Relaxed surfaces of Sb2Sn2Na2IK2Br (R3m)

Miller indices refer to the conventional cell with roughly a = 4.3 Å, c = 59.8 Å. A slab's termination, or an adsorbate's site, needn't be the most stable one. Unless it was free, the lattice is the bulk crystal's, which may come from another functional.

A (0001) slab (2 Br, 2 I, 4 K, 4 Na, 4 Sb and 4 Sn atoms), relaxed in r2SCAN+rVV10 with the first 10 atoms held:
20
Lattice="4.367 0 0 0 7.5638 0 0 0 35.8047" pbc="T T F"
Sb 0 0 13.858
Sb 2.183 3.782 13.858
Sn 0 2.521 15.297
Sn 2.183 6.303 15.297
Na 2.183 1.261 17.619
Na 0 5.043 17.619
I 0 0 19.452
I 2.183 3.782 19.452
K 0 2.521 21.796
K 2.183 6.303 21.796
Na 0 0.049 8.292
Br 2.183 6.285 9.293
Br 0 2.511 9.369
K 0 4.98 11.345
K 2.183 1.305 11.378
Sb 2.183 1.24 24.223
Sb 0 5.079 24.358
Sn 2.183 3.749 25.684
Sn 0 0.042 25.754
Na 0 2.553 27.563

A (11-20) slab (5 Br, 5 I, 10 K, 10 Na, 10 Sb and 10 Sn atoms), relaxed in r2SCAN+rVV10 with the first 10 atoms held:
50
Lattice="7.5638 0 0 2.5213 20.2447 0 0 0 24.2939" pbc="T T F"
Sb 7.564 0.008 12.147
Sn 2.521 1.446 12.147
Na 5.043 3.769 12.147
I 7.564 5.602 12.147
K 2.521 7.945 12.147
Sb 5.043 10.404 12.147
Sn 7.564 11.842 12.147
Na 2.521 14.174 12.147
Br 5.043 15.728 12.147
K 7.564 17.792 12.147
I 7.516 5.931 7.323
K 2.573 8.27 7.38
Sn 7.668 11.236 7.435
K 7.613 18.144 7.545
Sb 7.552 1.054 7.599
Sn 2.734 1.236 7.568
Na 5.455 3.621 7.604
Sb 4.925 11.238 7.587
Br 5.2 15.983 7.792
Na 3.122 14.084 7.941
Na 1.041 3.994 9.556
I 3.753 5.579 9.622
K 6.231 8.066 9.708
Br 8.875 15.782 9.699
K 3.741 18.011 9.765
Na 6.303 14.254 9.854
Sb 3.798 0.06 9.956
Sb 8.802 10.452 9.956
Sn 6.281 1.513 10.112
Sn 3.746 11.872 10.106
Sn 6.281 1.513 14.182
Sn 3.746 11.872 14.188
Sb 3.798 0.06 14.338
Sb 8.802 10.452 14.338
Na 6.303 14.254 14.44
K 3.741 18.011 14.529
K 6.231 8.066 14.586
Br 8.875 15.782 14.595
Na 1.041 3.994 14.738
I 3.753 5.579 14.672
Na 3.122 14.084 16.353
Br 5.2 15.983 16.502
Sb 7.552 1.054 16.695
Sn 2.734 1.236 16.726
Na 5.455 3.621 16.69
Sb 4.925 11.238 16.707
K 7.613 18.144 16.749
K 2.573 8.27 16.914
Sn 7.668 11.236 16.859
I 7.516 5.931 16.971

A (0001) slab (1 Br, 1 I, 2 K, 2 Na, 2 Sb and 2 Sn atoms), relaxed in r2SCAN+rVV10 with the first 4 atoms held:
10
Lattice="4.367 0 0 -2.1835 3.7819 0 0 0 33.4722" pbc="T T F"
Sb 0 0 13.858
Sn 0 2.521 15.297
Na 2.183 1.261 17.619
I 0 0 19.452
Na 0 0 7.769
Br 0 2.521 9.28
K 2.183 1.261 11.45
K 0 2.521 21.843
Sb 2.183 1.261 24.228
Sn 0 0 25.627

A (1 0 -1 10) slab (4 Br, 4 I, 8 K, 8 Na, 8 Sb and 8 Sn atoms), relaxed in r2SCAN+rVV10 with the first 20 atoms held:
40
Lattice="4.367 0 0 0 23.8488 0 0 0 25.6454" pbc="T T F"
Sb 2.183 4.167 10.99
Na 2.183 8.7 11.138
Sb 0 15.859 11.135
K 0 1.413 11.22
Sn 0 6.054 11.3
Na 0 20.384 11.287
Br 0 10.685 11.386
K 2.183 13.104 11.365
Sn 2.183 17.746 11.445
I 2.183 22.607 11.388
Sb 0 6.166 14.201
Na 0 10.699 14.348
Sb 2.183 17.858 14.345
K 2.183 3.412 14.43
Sn 2.183 8.053 14.511
Na 2.183 22.383 14.498
I 0 0.757 14.599
Br 2.183 12.685 14.597
K 0 15.103 14.576
Sn 0 19.746 14.655
Sb 0 1.979 7.713
Sb 2.183 13.677 7.828
K 2.183 23.005 7.832
K 0 10.909 8.01
I 0 20.274 8.039
Sn 2.183 3.742 8.075
Na 0 6.496 8.092
Na 2.183 18.048 8.127
Br 2.183 8.476 8.17
Sn 0 15.416 8.231
Sn 0 9.713 17.372
Na 2.183 12.493 17.444
Sb 2.183 7.915 17.489
Sn 2.183 21.401 17.528
Na 0 0.392 17.636
Sb 0 19.595 17.633
K 0 5.218 17.801
Br 0 14.426 17.817
K 2.183 16.843 17.876
I 2.183 2.588 18.049

A (10-17) slab (3 Br, 3 I, 6 K, 6 Na, 6 Sb and 6 Sn atoms), relaxed in r2SCAN+rVV10 with the first 12 atoms held:
30
Lattice="4.367 0 0 -2.1835 22.0843 0 0 0 25.733" pbc="T T F"
Sn 0 20.891 11.019
Na 0 1.44 11.247
I 2.183 3.624 11.67
K 0 6.276 11.889
Sb 2.183 9.033 12.063
Sn 0 10.855 12.644
Na 2.183 13.497 12.867
Br 0 15.425 13.402
K 2.183 17.821 13.733
Sb 0 20.58 13.905
Sn 0 0.318 14.486
Na 2.183 2.951 14.714
I 0 1.806 7.937
Na 0 21.685 8.133
K 2.183 4.585 8.232
Sb 0 7.42 8.546
Sn 2.183 9.147 9.111
Na 0 11.931 9.536
Br 2.183 13.888 9.926
K 0 16.407 10.141
Sb 2.183 19.265 10.104
I 0 5.075 15.361
K 2.183 7.693 15.496
Sb 0 10.409 15.626
Sn 2.183 12.199 15.802
Na 0 15.019 16.228
Br 2.183 16.905 16.879
K 0 19.349 17.233
Sb 0 0.219 17.37
Sn 2.183 1.069 18.944

A (10-17) slab (3 Br, 3 I, 6 K, 6 Na, 6 Sb and 6 Sn atoms), relaxed in r2SCAN+rVV10 with the first 12 atoms held:
30
Lattice="4.367 0 0 -2.1835 22.0843 0 0 0 25.733" pbc="T T F"
Sn 0 20.891 11.019
Na 0 1.44 11.247
I 2.183 3.624 11.67
K 0 6.276 11.889
Sb 2.183 9.033 12.063
Sn 0 10.855 12.644
Na 2.183 13.497 12.867
Br 0 15.425 13.402
K 2.183 17.821 13.733
Sb 0 20.58 13.905
Sn 0 0.318 14.486
Na 2.183 2.951 14.714
I 0 1.856 7.951
Na 0 21.738 8.133
K 2.183 4.652 8.25
Sb 0 7.501 8.6
Sn 2.183 9.271 9.106
Na 0 11.982 9.54
Br 2.183 13.943 9.932
K 0 16.422 10.129
Sb 2.183 19.285 10.074
I 0 5.059 15.368
K 2.183 7.671 15.487
Sb 0 10.39 15.612
Sn 2.183 12.188 15.792
Na 0 15.004 16.223
Br 2.183 16.892 16.872
K 0 19.329 17.24
Sb 0 0.213 17.368
Sn 2.183 0.988 18.977

A (10-14) slab (3 Br, 3 I, 6 K, 6 Na, 6 Sb and 6 Sn atoms), relaxed in r2SCAN+rVV10 with the first 10 atoms held:
30
Lattice="4.367 0 0 0 20.8632 0 0 0 25.9758" pbc="T T F"
Na 2.183 12.23 11.45
Na 2.183 1.524 11.518
I 0 3.607 12.298
Br 0 14.043 12.297
K 2.183 6.186 12.955
K 2.183 16.351 13.022
Sb 0 8.876 13.584
Sb 0 19.043 13.65
Sn 2.183 10.576 14.46
Sn 2.183 20.743 14.526
Na 0 0.325 8.219
Na 0 11.304 8.338
I 2.183 2.548 8.352
Br 2.183 13.18 8.59
K 0 5.278 9.131
K 0 15.647 9.298
Sb 2.183 8.144 9.66
Sb 2.183 18.474 9.689
Sn 0 9.6 10.812
Sn 0 19.886 10.926
Na 0 13.213 15.154
Na 0 2.596 15.282
Br 2.183 15.019 15.994
I 2.183 4.666 16.209
K 0 7.288 16.784
K 0 17.321 16.767
Sb 2.183 10.185 17.316
Sb 2.183 20.242 17.366
Sn 0 10.801 18.991
Sn 0 20.755 19.076

A (11-26) slab (5 Br, 5 I, 10 K, 10 Na, 10 Sb and 10 Sn atoms), relaxed in r2SCAN+rVV10 with the first 18 atoms held:
50
Lattice="7.5638 0 0 2.5213 20.7103 0 0 0 25.7998" pbc="T T F"
Sb 1.261 8.788 11.313
Sb 2.521 18.876 11.256
Sn 3.782 10.194 11.617
Sn 5.043 20.282 11.559
Na 5.043 1.842 12.049
Na 6.303 12.474 12.108
I 7.564 3.634 12.435
Br 8.824 13.993 12.436
K 2.521 5.925 12.929
K 3.782 16.011 12.871
Sb 5.043 8.328 13.448
Sb 6.303 18.416 13.39
Sn 8.824 19.822 13.693
Sn 7.564 9.734 13.751
Na 1.261 1.382 14.183
Na 2.521 12.014 14.243
I 3.782 3.174 14.57
Br 5.043 13.533 14.57
I 7.627 4.696 7.872
Na 5.363 2.64 8.163
Br 8.893 14.932 8.246
Na 6.657 13.171 8.327
K 2.512 7.266 8.376
K 3.677 17.227 8.444
Sb 6.351 20.487 9.025
Sb 5.062 10.297 9.06
Sn 7.819 10.338 9.178
Sn 9.104 20.559 9.201
Na 1.351 2.407 9.773
Na 2.634 12.95 9.976
I 3.759 4.391 10.079
Br 5.047 14.684 10.142
K 6.291 6.621 10.563
K 7.509 16.741 10.575
K 7.623 15.545 15.005
K 6.412 5.35 15.162
Sb 2.631 17.94 15.501
Sb 1.359 7.844 15.564
Sn 5.133 19.439 15.908
Sn 3.861 9.354 15.952
Na 6.485 11.854 16.228
Na 5.066 1.26 16.431
Br 8.917 13.114 16.598
I 7.697 2.617 16.902
Sn 8.193 19.102 17.214
Sn 6.93 9.03 17.276
K 3.576 15.113 17.403
K 2.322 5.051 17.548
Sb 4.917 7.218 17.605
Sb 6.174 17.295 17.563

A (11-23) slab (5 Br, 5 I, 10 K, 10 Na, 10 Sb and 10 Sn atoms), relaxed in r2SCAN+rVV10 with the first 19 atoms held:
50
Lattice="7.5638 0 0 -1.2606 20.3621 0 0 0 26.1643" pbc="T T F"
I 0 4.633 11.203
K 2.521 6.962 11.454
Sb 5.043 9.407 11.717
Sn 0 10.837 11.872
Na 2.521 13.156 12.122
Br 5.043 14.701 12.288
K 0 16.753 12.51
Sb 2.521 19.199 12.774
Sn 6.303 0.267 12.928
Na 1.261 2.576 13.177
I 3.782 4.399 13.373
K 6.303 6.728 13.625
Sb 1.261 9.173 13.888
Sn 3.782 10.603 14.043
Na 6.303 12.922 14.293
Br 1.261 14.466 14.459
K 3.782 16.519 14.681
Sb 6.303 18.965 14.944
Sn 2.521 0.033 15.099
Br 5.174 15.261 8.043
K -0.029 17.608 7.966
Sn 6.531 0.576 8.328
Na 2.926 13.541 8.305
Sb 3.782 0.358 8.358
I 3.771 5.23 8.746
Na 1.678 2.923 8.813
K 6.417 7.501 9.094
Sb 1.305 10.785 9.331
Sn 4.054 10.792 9.46
Na 6.476 13.439 9.92
Br 1.304 15.224 9.958
K 3.758 17.333 10.098
Sb 6.334 19.535 10.586
Na 4.9 2.988 10.716
Sn 2.53 0.552 10.915
Na 4.789 2.342 15.725
I -0.08 3.848 15.855
K 2.506 6.276 15.991
Sb 5.078 8.849 16.038
Sn -0.012 10.453 16.232
Na 2.88 12.97 16.224
Br 5.231 14.455 16.537
K 0.043 16.525 17.131
Sb 2.467 19.399 17.469
Sn 5.203 19.594 17.517
Sn 3.073 10.238 17.58
Na 1.54 1.68 17.715
Sb 1.023 8.529 18.135
I 3.645 3.832 18.207
K 6.136 6.138 18.28
